Relaxed surfaces of Cu2HgGeTe2Se2 (C2)

Miller indices refer to the conventional cell with roughly a = 13.0 Å, b = 6.1 Å, c = 6.1 Å, beta = 116.8°. A slab's termination, or an adsorbate's site, needn't be the most stable one. Unless it was free, the lattice is the bulk crystal's, which may come from another functional.

A (11-2) slab (8 Cu, 4 Ge, 4 Hg, 8 Se and 8 Te atoms), relaxed in r2SCAN+rVV10 with the first 12 atoms held:
32
Lattice="7.0826 0 0 0.3721 11.0548 0 0 0 24.28" pbc="T T F"
Te 1.036 3.116 10.246
Hg 3.69 3.946 10.576
Se 2.801 10.233 10.779
Cu 5.051 11.021 11.075
Se 3.748 6.441 11.618
Ge 6.09 6.966 11.95
Te 4.968 2.176 12.33
Cu 0.202 3.206 12.662
Te 5.978 9.425 12.846
Hg 1.549 10.255 13.176
Se 0.288 5.487 13.379
Cu 2.538 6.275 13.676
Te 2.534 0.37 7.156
Te 3.201 8.583 7.363
Se 4.489 4.001 8.04
Cu 4.447 1.686 8.105
Hg 5.591 8.516 8.591
Se 5.928 0.088 9.011
Cu 6.462 4.55 9.051
Ge 1.151 0.649 9.395
Te 0.355 6.834 9.672
Cu 2.765 7.989 9.909
Se 1.255 1.732 14.214
Ge 3.635 2.212 14.576
Te 2.752 8.493 15.003
Cu 5.16 9.568 15.33
Hg 5.73 5.941 15.438
Te 3.331 4.631 15.547
Cu 6.816 0.689 15.661
Se 4.577 0.762 16.202
Ge 0.796 9.595 16.44
Se 6.157 8.041 16.941

A (110) slab (12 Cu, 6 Ge, 6 Hg, 12 Se and 12 Te atoms), relaxed in r2SCAN+rVV10 with the first 22 atoms held:
48
Lattice="7.0826 0 0 -2.2256 10.8607 0 0 0 30.1401" pbc="T T F"
Se 2.513 0.619 11.754
Se 4.941 6.049 11.754
Hg 6.193 3.747 12.423
Hg 1.539 9.177 12.423
Te 1.765 4.302 13.124
Te 4.193 9.732 13.124
Cu 2.598 1.962 13.733
Cu 5.027 7.392 13.733
Te 4.916 2.576 14.624
Te 0.261 8.006 14.624
Ge 6.306 0.438 15.22
Ge 1.652 5.868 15.22
Se 1.566 0.906 15.628
Se 3.994 6.337 15.628
Cu 5.205 4.414 16.379
Cu 0.551 9.844 16.379
Se 0.372 4.925 17.048
Se 2.8 10.356 17.048
Hg 1.623 2.623 17.717
Hg 4.052 8.053 17.717
Te 4.278 3.178 18.417
Te -0.376 8.609 18.417
Te 4.094 0.358 7.689
Te -0.904 5.412 7.757
Hg -0.505 10.22 8.18
Cu 2.101 9.074 8.948
Cu 0.144 3.593 9.115
Te 2.605 3.861 9.058
Te 4.636 8.939 9.379
Ge -0.917 6.8 9.829
Ge 3.803 1.773 9.989
Se 6.198 1.969 10.401
Se 1.385 7.418 10.39
Cu 2.719 5.456 11.021
Cu -1.905 10.855 11.047
Cu 5.081 0.818 19.08
Cu 0.343 6.222 19.088
Te 0.343 1.468 19.947
Te 2.722 6.902 19.879
Ge 4.276 4.873 20.426
Ge -0.618 10.07 20.565
Se 1.85 10.407 20.917
Cu 0.873 3.615 21.14
Se -0.62 5.411 21.117
Cu 3.584 8.77 21.276
Hg 3.669 1.783 21.89
Se 2.905 4.088 22.318
Se -1.582 9.219 22.456

A (100) slab (6 Cu, 3 Ge, 3 Hg, 6 Se and 6 Te atoms), relaxed in r2SCAN+rVV10:
24
Lattice="5.9486 0 0 0 5.9665 0 0 0 31.4702" pbc="T T F"
Cu 0.006 0.004 8.337
Te 1.554 1.845 8.271
Se 4.537 4.246 8.517
Hg 3.011 0.07 9.917
Ge 0.069 3.119 10.031
Se 1.485 4.404 11.517
Te 4.654 1.585 11.652
Cu 2.845 2.942 12.854
Cu 0.207 5.892 12.877
Te 4.355 4.576 14.121
Se 1.592 1.391 14.189
Ge 2.974 0.136 15.735
Hg 0 2.934 15.735
Se 4.356 1.391 17.281
Te 1.594 4.576 17.349
Cu 3.103 2.942 18.616
Cu 5.741 5.892 18.593
Te 1.295 1.585 19.819
Se 4.464 4.404 19.954
Ge 5.88 3.119 21.439
Hg 2.938 0.07 21.553
Se 1.412 4.246 22.954
Cu 5.942 0.004 23.134
Te 4.395 1.845 23.199

A (31-1) slab (8 Cu, 4 Ge, 4 Hg, 8 Se and 8 Te atoms), relaxed in r2SCAN+rVV10 with the first 16 atoms held:
32
Lattice="7.1519 0 0 -0.0541 8.4251 0 0 0 25.4406" pbc="T T F"
Te 6.673 3.967 10.509
Se 6.767 0.046 10.561
Se 3.39 6.25 10.593
Te 3.312 2.037 10.878
Cu 4.465 8.258 11.355
Cu 4.354 4.276 11.542
Hg 0.827 6.256 11.457
Ge 0.783 1.923 11.553
Se 4.224 4.23 13.94
Te 4.13 8.151 13.888
Se 0.901 2.009 13.971
Te 0.769 6.221 14.257
Cu 1.977 4.017 14.733
Hg 5.49 2.015 14.836
Cu 1.865 0.035 14.921
Ge 5.392 6.107 14.932
Te 2.075 8.172 7.099
Se 6.13 2.036 7.218
Se 2.206 4.238 7.297
Te 5.826 6.24 7.345
Hg 3.633 1.982 7.937
Cu 7.059 4.062 7.974
Cu 6.929 0.031 8.14
Ge 3.338 6.142 8.16
Se 1.741 0.111 17.323
Te 1.712 3.761 17.299
Se 5.477 6.172 17.376
Cu 6.421 4.069 17.635
Hg 2.776 6.226 17.631
Cu 6.554 8.236 17.593
Te 5.263 1.894 17.713
Ge 2.801 1.812 18.85

A (011) slab (12 Cu, 6 Ge, 6 Hg, 12 Se and 12 Te atoms), relaxed in r2SCAN+rVV10 with the first 18 atoms held:
48
Lattice="8.4253 0 0 -4.0829 12.1812 0 0 0 25.7797" pbc="T T F"
Te 2.133 2.38 10.715
Hg -1.987 10.06 11.097
Ge 2.106 10.02 11.21
Se 0.237 11.499 11.642
Te 4.158 11.581 11.67
Cu 4.192 6.704 11.97
Cu 0.211 6.624 12.188
Se 2.191 7.942 12.453
Te -2.021 7.762 12.699
Hg 6.368 3.261 13.081
Ge 2.035 3.221 13.194
Se 0.166 4.701 13.626
Te 4.087 4.783 13.654
Cu 0.038 12.087 13.953
Cu -3.943 12.007 14.172
Se 2.12 1.143 14.437
Te 6.333 0.964 14.682
Hg 2.213 8.644 15.065
Ge -2.217 11.626 6.866
Te 3.852 1.148 7.62
Se 0.17 1.058 7.693
Hg 2.196 12.104 7.807
Se -2.122 9.639 8.442
Ge 6.216 4.455 8.743
Cu -0.167 8.449 8.713
Te 2.157 9.384 8.654
Cu 4.436 8.301 8.802
Hg 2.203 4.962 9.683
Se 4.511 6.137 9.661
Te -0.244 6.15 9.672
Cu -0.145 1.388 10.029
Cu 4.371 1.236 10.142
Se 6.286 2.662 10.472
Ge -2.115 8.495 15.228
Se 4.448 10.054 15.534
Te -0.074 10.145 15.575
Cu 0.011 5.326 15.956
Cu 4.428 5.211 16.156
Se -2.013 6.521 16.52
Te 2.22 6.383 16.629
Ge 6.291 1.93 17.12
Hg 2.133 1.748 17.247
Se 4.385 3.261 17.56
Cu 4.29 11.207 17.555
Te -0.096 3.429 17.696
Cu 0.173 11.317 17.771
Se 2.271 12.072 18.373
Te -2.033 11.603 18.775

A (22-1) slab (8 Cu, 4 Ge, 4 Hg, 8 Se and 8 Te atoms), relaxed in r2SCAN+rVV10 with the first 13 atoms held:
32
Lattice="7.0826 0 0 0.2875 11.0827 0 0 0 24.0971" pbc="T T F"
Cu 2.343 0.176 10.283
Te 0.314 10.293 10.772
Hg 1.177 4.004 10.873
Te 5.605 3.182 11.223
Cu 7.107 7.84 11.436
Se 4.857 7.072 11.78
Ge 5.718 0.804 12.317
Se 3.376 0.198 12.452
Cu 4.772 4.947 12.877
Te 2.455 3.982 13.366
Hg 3.606 8.775 13.467
Te 0.951 7.953 13.817
Cu 2.165 1.528 14.03
Se 5.904 1.786 7.167
Ge 0.628 3.228 7.755
Te 4.683 5.555 7.872
Cu 7.092 5.4 8.419
Te 3.325 9.475 8.514
Hg 5.7 10.806 8.671
Cu 4.692 3.15 8.774
Se 2.395 2.26 9.133
Ge 3.688 7.139 9.652
Se 1.322 6.573 9.928
Se 6.977 0.802 14.362
Cu 6.621 9.69 14.917
Se 5.883 4.923 15.001
Ge 1.191 5.62 15.018
Hg 5.138 2.472 15.61
Te 4.51 9.331 16.125
Cu 4.122 5.742 16.157
Te 3.134 0.849 16.408
Se 2.1 5.674 17.13

A (210) slab (10 Cu, 5 Ge, 5 Hg, 10 Se and 10 Te atoms), relaxed in r2SCAN+rVV10 with the first 8 atoms held:
40
Lattice="5.9486 0 0 0.1659 16.5531 0 0 0 22.8865" pbc="T T F"
Se 1.591 6.389 11.265
Te 1.467 14.874 11.345
Cu 3.097 0.142 11.374
Cu 2.852 8.42 11.373
Se 1.467 10.382 11.416
Hg 3.057 12.569 11.384
Ge 2.974 4.414 11.501
Te 1.59 2.193 11.621
Se 1.19 5.96 6.986
Se 1.57 2.034 7.129
Te 1.393 10.592 7.213
Te 1.653 14.527 7.156
Hg 2.447 8.033 7.736
Cu 2.312 4.126 7.803
Ge 2.59 0.106 7.918
Cu 2.823 12.483 7.998
Cu 0.351 6.312 9.171
Cu 6.045 14.627 9.2
Te 4.32 4.578 9.256
Se 4.731 12.616 9.286
Se 4.427 0.002 9.369
Hg 5.937 2.366 9.369
Ge 5.992 10.55 9.419
Te 4.65 8.303 9.506
Se 4.543 0.287 13.322
Te 4.442 8.724 13.367
Se 4.321 4.154 13.5
Hg 5.971 6.246 13.48
Cu 0.306 10.594 13.513
Ge 5.997 14.806 13.554
Cu 5.921 2.28 13.653
Te 4.633 12.58 13.704
Cu 2.458 12.715 14.917
Hg 2.481 0.543 14.988
Cu 2.503 4.495 14.958
Ge 2.559 8.782 15.073
Se 1.382 14.717 15.493
Se 1.447 10.734 15.618
Te 1.11 2.653 15.912
Te 1.521 6.595 15.883

A (21-1) slab (12 Cu, 6 Ge, 6 Hg, 12 Se and 12 Te atoms), relaxed in r2SCAN+rVV10 with the first 18 atoms held:
48
Lattice="8.4253 0 0 -4.1081 12.2622 0 0 0 25.762" pbc="T T F"
Ge -1.943 6.092 10.75
Se 2.126 1.484 11.071
Te 6.338 1.463 11.375
Cu 0.125 2.741 11.504
Cu 4.106 2.661 11.722
Te 0.276 9.991 12.06
Se 4.197 10.072 12.092
Hg -2.004 11.522 12.608
Ge 2.328 11.479 12.72
Se -2.028 6.872 13.042
Te 2.184 6.85 13.345
Cu 4.396 8.128 13.474
Cu -0.048 8.048 13.692
Te 0.23 3.116 14.031
Se 4.151 3.197 14.063
Hg 6.375 4.647 14.579
Ge 2.282 4.604 14.691
Se 2.243 12.259 15.012
Se 6.466 3.127 7.215
Te 2.142 2.836 7.354
Cu 4.415 3.52 8.058
Te 4.51 11.444 8.07
Se -0.003 11.607 8.217
Cu -0.028 3.635 8.315
Hg 6.371 0.831 8.498
Ge 2.216 0.662 8.772
Se 2.189 8.589 8.916
Te -2.02 8.228 9.264
Cu 0.141 9.609 9.531
Cu 4.212 9.509 9.737
Te 4.304 4.695 10.242
Se 0.056 4.796 10.315
Hg 2.188 6.626 10.491
Te -1.923 12.092 15.337
Cu 4.327 1.256 15.499
Cu -0.023 1.115 15.625
Se -0.101 8.572 16.04
Te 4.613 8.556 16.025
Hg 2.19 9.795 16.026
Cu 0.187 6.415 16.886
Se 2.205 5.2 17.032
Cu 4.276 6.274 16.982
Ge -1.825 10.069 17.145
Te 6.479 5.213 17.372
Se -0.171 1.468 17.987
Hg 2.169 2.52 17.955
Te 4.621 1.375 18.051
Ge 6.578 2.994 18.928

A (21-1) slab (18 Cu, 9 Ge, 9 Hg, 18 Se and 18 Te atoms), relaxed in r2SCAN+rVV10 with the first 18 atoms held:
72
Lattice="8.4253 0 0 -4.1081 12.2622 0 0 0 31.6738" pbc="T T F"
Cu -0.048 8.048 13.692
Te 0.23 3.116 14.031
Se 4.151 3.197 14.063
Hg 6.375 4.647 14.579
Ge 2.282 4.604 14.691
Se 2.243 12.259 15.012
Te -1.97 12.237 15.316
Cu 4.35 1.253 15.445
Cu -0.094 1.173 15.663
Te 4.501 8.503 16.002
Se -0.003 8.584 16.033
Hg 2.221 10.034 16.55
Ge -1.872 9.992 16.661
Se 2.197 5.384 16.983
Te 6.41 5.362 17.286
Cu 0.196 6.641 17.415
Cu 4.177 6.56 17.634
Te 4.455 1.628 17.972
Se 6.464 3.203 7.203
Te 2.139 2.893 7.373
Te 4.514 11.484 8.046
Cu 4.415 3.575 8.072
Se -0.013 11.649 8.197
Cu -0.037 3.694 8.329
Hg 6.362 0.869 8.395
Ge 2.211 0.707 8.765
Se 2.187 8.647 8.899
Te -2.022 8.318 9.222
Cu 0.15 9.67 9.54
Cu 4.2 9.572 9.738
Te 4.348 4.725 10.275
Se 0.058 4.849 10.331
Hg 2.232 6.641 10.415
Ge -1.921 6.212 10.71
Se 2.122 1.514 11.077
Te 6.36 1.446 11.304
Cu 0.116 2.769 11.503
Cu 4.139 2.638 11.733
Te 0.237 10.002 12.08
Se 4.207 10.083 12.107
Hg -2.018 11.577 12.571
Ge 2.321 11.502 12.686
Se -2.044 6.88 13.05
Te 2.181 6.831 13.304
Cu 4.373 8.137 13.483
Se -0.031 1.711 17.998
Ge 6.517 3.123 18.609
Hg 2.184 3.18 18.567
Se -1.95 10.731 18.969
Te 2.286 10.751 19.239
Cu -3.913 12.044 19.408
Cu 0.024 11.924 19.579
Te 0.258 7.031 19.932
Se 4.251 7.1 19.988
Ge 2.347 8.476 20.541
Hg -1.979 8.582 20.726
Se 6.434 3.955 20.895
Te 2.253 3.774 21.263
Cu 4.41 5.177 21.44
Cu 0.042 5.057 21.554
Te 0.368 0.231 21.939
Se 4.097 0.24 21.92
Hg 6.374 1.484 21.908
Cu 0.279 10.344 22.772
Se 2.278 9.092 22.869
Cu 4.336 10.191 22.856
Ge 2.379 1.727 23.052
Te -1.869 9.23 23.434
Se -0.112 5.437 23.912
Hg 2.258 6.395 23.916
Te 4.733 5.327 23.99
Ge -1.758 6.945 24.948

A (20-1) slab (12 Cu, 6 Ge, 6 Hg, 12 Se and 12 Te atoms), relaxed in r2SCAN+rVV10 with the first 22 atoms held:
48
Lattice="7.1519 0 0 -2.1744 10.8452 0 0 0 30.0087" pbc="T T F"
Se 1.269 4.424 11.7
Se 3.758 9.847 11.7
Hg 5.859 3.89 12.38
Hg 1.195 9.312 12.38
Se 2.104 0.758 13.059
Se 4.593 6.181 13.059
Cu 7.008 0.097 13.547
Cu 2.345 5.52 13.547
Te 5.801 2.118 14.548
Te 1.138 7.54 14.548
Ge 3.272 1.608 15.004
Ge -1.391 7.031 15.004
Te 2.01 3.858 15.461
Te 4.499 9.28 15.461
Cu -0.31 3.456 16.462
Cu 2.179 8.878 16.462
Se 3.39 0.168 16.949
Se 5.878 5.591 16.949
Hg 3.316 5.057 17.629
Hg -1.347 10.48 17.629
Se 6.713 1.926 18.309
Se 2.05 7.348 18.309
Se 0.248 4.9 7.757
Se 2.489 10.778 7.823
Hg 3.211 8.447 8.167
Cu 5.493 4.332 8.858
Cu 0.518 10.122 8.943
Te 1.118 1.209 9.016
Te 3.711 6.139 9.284
Ge 1.1 5.777 9.702
Ge 5.948 0.556 9.837
Te -0.12 8.095 10.211
Te 4.468 2.642 10.328
Cu 2.044 2.227 11.153
Cu 4.66 7.678 11.152
Cu -0.175 6.622 18.825
Cu 4.5 1.156 18.862
Te 3.175 3.239 19.761
Te -1.303 8.697 19.793
Ge 3.26 8.43 20.157
Ge 0.669 2.603 20.326
Te -0.718 4.856 20.662
Te 2.202 10.609 20.988
Cu -0.269 10.551 21.098
Cu 3.948 5.096 21.2
Hg 1.284 6.062 21.818
Se 0.645 1.316 22.196
Se 3.478 7.102 22.275

A (21-1) slab (12 Cu, 6 Ge, 6 Hg, 12 Se and 12 Te atoms), relaxed in r2SCAN+rVV10 with the first 19 atoms held:
48
Lattice="8.4253 0 0 -4.1081 12.2622 0 0 0 25.745" pbc="T T F"
Cu 0.023 11.948 10.733
Te 0.301 7.016 11.071
Se 4.222 7.096 11.103
Hg -1.979 8.546 11.619
Ge 2.353 8.504 11.731
Se 6.422 3.897 12.053
Te 2.21 3.875 12.356
Cu 4.421 5.153 12.485
Cu -0.023 5.073 12.703
Te 0.255 0.141 13.042
Se 4.176 0.222 13.073
Hg 6.4 1.672 13.59
Ge 2.307 1.629 13.702
Se 2.268 9.284 14.023
Te -1.945 9.262 14.327
Cu 0.267 10.54 14.456
Cu 4.248 10.46 14.674
Te 4.526 5.528 15.012
Se 0.022 5.609 15.044
Te 4.596 8.331 7.062
Se -0.056 8.404 7.205
Ge -1.849 9.889 7.77
Se 2.273 5.449 7.91
Hg 2.236 9.3 8.052
Te 6.447 5.175 8.233
Cu 0.237 6.411 8.58
Cu 4.241 6.393 8.783
Te 4.473 1.612 9.073
Se 0.011 1.783 9.16
Hg 2.255 3.348 9.467
Ge 6.527 3.079 9.754
Se -1.95 10.756 10.045
Te 2.29 10.776 10.406
Cu -3.901 12.098 10.486
Ge -1.852 6.996 15.694
Hg 2.267 7.122 15.824
Se 2.217 2.357 16.043
Cu 0.147 3.484 15.964
Cu 4.346 3.297 16.083
Te 6.51 2.17 16.432
Te 0.508 10.929 17.01
Se 4.185 10.924 17.033
Hg -1.941 12.094 17.021
Cu 0.213 8.612 17.932
Cu 4.465 8.747 17.869
Se -1.896 7.625 17.969
Ge 6.595 0.099 18.218
Te 2.371 7.599 18.538

A (51-2) slab (10 Cu, 5 Ge, 5 Hg, 10 Se and 10 Te atoms), relaxed in r2SCAN+rVV10 with the first 15 atoms held:
40
Lattice="7.1519 0 0 2.4346 13.1093 0 0 0 24.9837" pbc="T T F"
Ge 5.761 9.596 10.743
Se 5.932 0.915 10.931
Cu 9.331 11.872 11.339
Se 2.104 3.069 11.473
Hg 3.37 0.698 11.768
Cu 7.008 2.659 12.184
Te 5.801 4.911 12.292
Te 2.01 6.871 12.433
Ge 3.272 4.627 12.915
Se 5.878 9.055 13.102
Cu 6.842 6.904 13.511
Se 9.202 11.21 13.644
Hg 3.316 8.838 13.939
Cu 6.954 10.799 14.356
Te 5.747 13.051 14.464
Se 4.756 0.345 7.069
Te 1.194 2.048 7.723
Te 4.604 3.945 8.14
Cu 2.762 0.205 8.318
Hg 7.889 11.445 8.315
Se 1.477 5.966 8.538
Ge 5.949 1.816 8.648
Cu 2.272 3.85 9.196
Se 4.743 8.04 9.304
Hg 6.275 5.751 9.532
Cu 2.572 7.424 9.987
Te 8.368 9.691 10.202
Te 4.489 11.872 10.21
Te 6.765 1.909 14.633
Cu 4.327 2.091 15.084
Ge 3.209 12.701 15.176
Se 3.41 4.196 15.342
Hg 7.88 4.199 15.631
Se 6.805 6.509 15.864
Cu 4.514 6.15 16.023
Te 3.27 8.167 16.715
Te 6.879 10.251 16.885
Cu 4.402 10.368 17.108
Se 2.961 12.129 17.388
Ge 7.834 7.927 17.706

A (011) slab (12 Cu, 6 Ge, 6 Hg, 12 Se and 12 Te atoms), relaxed in r2SCAN+rVV10 with the first 19 atoms held:
48
Lattice="8.4253 0 0 -4.0829 12.1812 0 0 0 25.8629" pbc="T T F"
Se 0.237 11.499 10.77
Te 4.158 11.581 10.798
Cu 4.192 6.704 11.097
Cu 0.211 6.624 11.316
Se 2.191 7.942 11.581
Te -2.021 7.762 11.826
Hg 6.368 3.261 12.209
Ge 2.035 3.221 12.321
Se 0.166 4.701 12.754
Te 4.087 4.783 12.782
Cu 0.038 12.087 13.081
Cu -3.943 12.007 13.299
Se 2.12 1.143 13.565
Te 6.333 0.964 13.81
Hg 2.213 8.644 14.193
Ge -2.119 8.603 14.305
Se 4.437 10.083 14.737
Te -0.067 10.165 14.765
Cu -0.033 5.288 15.065
Se -2.132 9.592 7.398
Ge 6.2 4.656 7.763
Cu -0.159 8.544 7.843
Te 2.133 9.541 7.76
Cu 4.375 8.42 7.896
Hg 2.224 5.048 8.811
Te -0.217 6.227 8.784
Se 4.495 6.249 8.76
Se 6.242 2.839 9.509
Cu -0.25 1.631 9.736
Te 2.116 2.436 9.771
Cu 4.433 1.434 9.853
Hg -2.01 9.986 9.973
Ge 2.111 10.034 10.284
Cu 4.369 5.1 15.327
Se -2.064 6.498 15.532
Te 2.186 6.37 15.82
Hg 2.075 1.797 16.325
Ge 6.235 1.836 16.277
Se 4.362 3.216 16.767
Te -0.186 3.407 16.826
Cu 4.256 10.847 17.028
Cu 0.203 10.811 17.233
Se 2.228 12.032 17.594
Hg -1.985 7.896 17.789
Te -2.016 11.779 18.013
Ge 2.104 7.448 18.204
Se 0.268 8.868 18.706
Te 4.125 8.961 18.826
